Relaxed surfaces of Ag2MgGeTe4 (I-4)

Miller indices refer to the conventional cell with roughly a = 6.4 Å, c = 12.6 Å. A slab's termination, or an adsorbate's site, needn't be the most stable one. Unless it was free, the lattice is the bulk crystal's, which may come from another functional.

A (101) slab (6 Ag, 3 Ge, 3 Mg and 12 Te atoms), relaxed in r2SCAN with the first 11 atoms held:
24
Lattice="6.4105 0 0 -3.2052 6.9973 0 0 0 30.6902" pbc="T T F"
Ag 0 6.825 12.093
Te -1.697 4.717 12.898
Mg 0 2.593 13.518
Te 4.887 0.389 14.292
Ge 3.205 5.357 14.943
Te 1.697 3.321 15.607
Ag 3.205 1.124 16.367
Te -1.682 6.005 16.973
Ag 0 3.889 17.792
Te 4.713 1.78 18.597
Mg 3.205 6.654 19.216
Te 1.405 0.553 7.234
Te 4.89 3.157 8.378
Mg -0.387 5.658 8.552
Ge 0.035 1.274 9.239
Te 1.815 6.199 10.089
Ag 3.389 3.928 10.516
Te 1.54 1.969 11.305
Te 1.68 4.416 19.969
Ge 3.215 2.389 20.652
Te 1.818 0.242 21.309
Ag -0.35 4.584 21.715
Ag -0.114 1.673 22.385
Te 4.179 3.12 22.977

A (110) slab (12 Ag, 6 Ge, 6 Mg and 24 Te atoms), relaxed in r2SCAN with the first 24 atoms held:
48
Lattice="9.0658 0 0 0 12.4401 0 0 0 27.9987" pbc="T T F"
Te 6.788 1.604 11.61
Te 2.255 7.824 11.61
Mg 0 0 11.733
Ag 4.533 0 11.733
Ag 0 6.22 11.733
Mg 4.533 6.22 11.733
Te 2.278 1.604 11.856
Te 6.811 7.824 11.856
Ge 2.266 3.11 13.999
Ag 6.799 3.11 13.999
Te 0.123 4.616 13.988
Te 4.41 4.616 14.011
Ag 2.266 9.33 13.999
Ge 6.799 9.33 13.999
Te 4.656 10.836 13.988
Te 8.943 10.836 14.011
Te 2.255 1.604 16.143
Te 6.788 7.824 16.143
Ag 0 0 16.266
Mg 4.533 0 16.266
Mg 0 6.22 16.266
Ag 4.533 6.22 16.266
Te 6.811 1.604 16.389
Te 2.278 7.824 16.389
Te 6.256 1.713 7.445
Te 2.324 7.797 7.481
Ag 7.796 12.214 8.279
Te 4.328 11.389 9.078
Mg 0.266 7.468 9.239
Te 8.834 4.675 9.265
Te 4.639 4.905 9.308
Ge 2.641 9.43 9.398
Ge 6.604 3.185 9.504
Te 0.096 10.451 9.691
Ag 2.263 3.756 10.074
Ag 6.272 9.972 10.218
Ag 2.793 3.752 17.781
Ag 6.803 9.976 17.925
Te 8.97 4.231 18.308
Ge 2.462 9.405 18.495
Ge 6.425 3.21 18.6
Te 0.232 10.895 18.734
Te 4.426 11.125 18.69
Mg 8.8 1.248 18.759
Te 4.738 5.169 18.92
Ag 1.27 5.994 19.72
Te 6.742 1.577 20.518
Te 2.81 7.933 20.554

A (101) slab (12 Ag, 6 Ge, 6 Mg and 24 Te atoms), relaxed in r2SCAN with the first 26 atoms held:
48
Lattice="7.6965 0 0 -2.3571 11.6563 0 0 0 31.4952" pbc="T T F"
Ag 5.027 1.223 11.474
Ag 0 7.051 11.474
Te 3.803 3.633 12.079
Te -1.224 9.461 12.079
Ag 1.179 2.986 12.898
Ag 3.848 8.814 12.898
Te -0.032 5.407 13.703
Te 2.638 11.235 13.703
Mg 5.027 4.748 14.323
Mg 0 10.577 14.323
Te 0.988 1.223 15.097
Te 3.658 7.051 15.097
Ge 6.205 0.683 15.748
Ge 1.179 6.511 15.748
Te 4.982 2.902 16.412
Te -0.045 8.73 16.412
Ag 2.357 2.446 17.172
Ag 5.027 8.274 17.172
Te 1.133 4.856 17.778
Te 3.803 10.684 17.778
Ag 6.205 4.209 18.597
Ag 1.179 10.037 18.597
Te 2.325 0.802 19.402
Te 4.995 6.63 19.402
Mg 7.384 0.143 20.021
Mg 2.357 5.971 20.021
Te 5.586 10.19 7.824
Te 2.711 4.628 7.937
Ag 3.463 2.174 8.407
Mg 3.375 9.481 9.135
Te 6.37 6.002 9.225
Mg 0.484 3.962 9.443
Te 1.431 11.44 9.399
Ge -1.11 11.051 10.014
Ge 4.023 5.356 10.108
Te 0.004 1.626 10.742
Te 2.651 7.483 10.789
Te 0.914 8.257 20.735
Te 6.055 2.464 20.753
Ge 3.54 2.037 21.43
Ge 6.142 7.657 21.517
Te 4.785 9.864 22.059
Te 2.427 4.249 22.195
Ag -0.284 4.263 22.312
Ag 1.942 10.073 22.429
Ag -0.798 11.076 23.073
Te 6.151 6.271 23.598
Te 3.756 0.737 23.681

A (001) slab (6 Ag, 3 Ge, 3 Mg and 12 Te atoms), relaxed in r2SCAN with the first 14 atoms held:
24
Lattice="6.4105 0 0 0 6.4105 0 0 0 33.0601" pbc="T T F"
Te 4.713 1.524 11.816
Te 1.697 4.887 11.816
Mg 0 0 13.42
Ag 3.205 3.205 13.42
Te 1.524 1.697 15.024
Te 4.887 4.713 15.024
Ag 3.205 0 16.53
Ge 0 3.205 16.53
Te 4.903 1.682 18.036
Te 1.508 4.729 18.036
Ag 0 0 19.64
Mg 3.205 3.205 19.64
Te 1.682 1.508 21.244
Te 4.729 4.903 21.244
Ag 0 0 8.614
Te 1.976 1.695 8.754
Te 4.435 4.715 8.754
Ag 0 3.205 10.132
Ge 3.205 0 10.282
Ge 3.205 0 22.875
Ag 0 3.205 22.901
Mg 0 0 23.064
Te 4.64 1.545 24.412
Te 1.77 4.866 24.412

A (114) slab (8 Ag, 4 Ge, 4 Mg and 16 Te atoms), relaxed in r2SCAN with the first 12 atoms held:
32
Lattice="9.0658 0 0 4.5329 10.9944 0 0 0 24.6578" pbc="T T F"
Te 2.278 2.713 10.937
Ag 6.799 10.885 11.047
Ge 11.332 10.885 11.047
Te 6.788 2.51 11.076
Ag 4.533 3.519 12.329
Mg 9.066 3.519 12.329
Te 4.656 6.286 12.376
Te 8.943 6.305 12.363
Te 11.343 9.969 13.501
Ge 6.799 7.147 13.611
Ag 11.332 7.147 13.611
Te 6.788 9.767 13.64
Te 9.77 2.996 6.781
Te 4.682 3.63 7.268
Ag 9.228 0.854 8.149
Te 6.301 5.742 8.053
Te 11.068 6.469 8.433
Ge 2.399 3.922 8.514
Ag 7.723 3.357 8.61
Mg 4.404 7.049 9.6
Te 9.219 10.371 9.658
Te 4.437 9.883 9.842
Ag 9.394 7.735 10.153
Mg 4.426 0.441 13.142
Ag 9.115 0.154 14.249
Te 9.085 2.705 14.965
Te 4.235 2.534 15.056
Mg 4.252 5.43 15.167
Ag 6.662 3.822 15.443
Te 6.627 6.515 16.086
Te 11.018 6.2 16.295
Ge 2.002 3.544 16.616
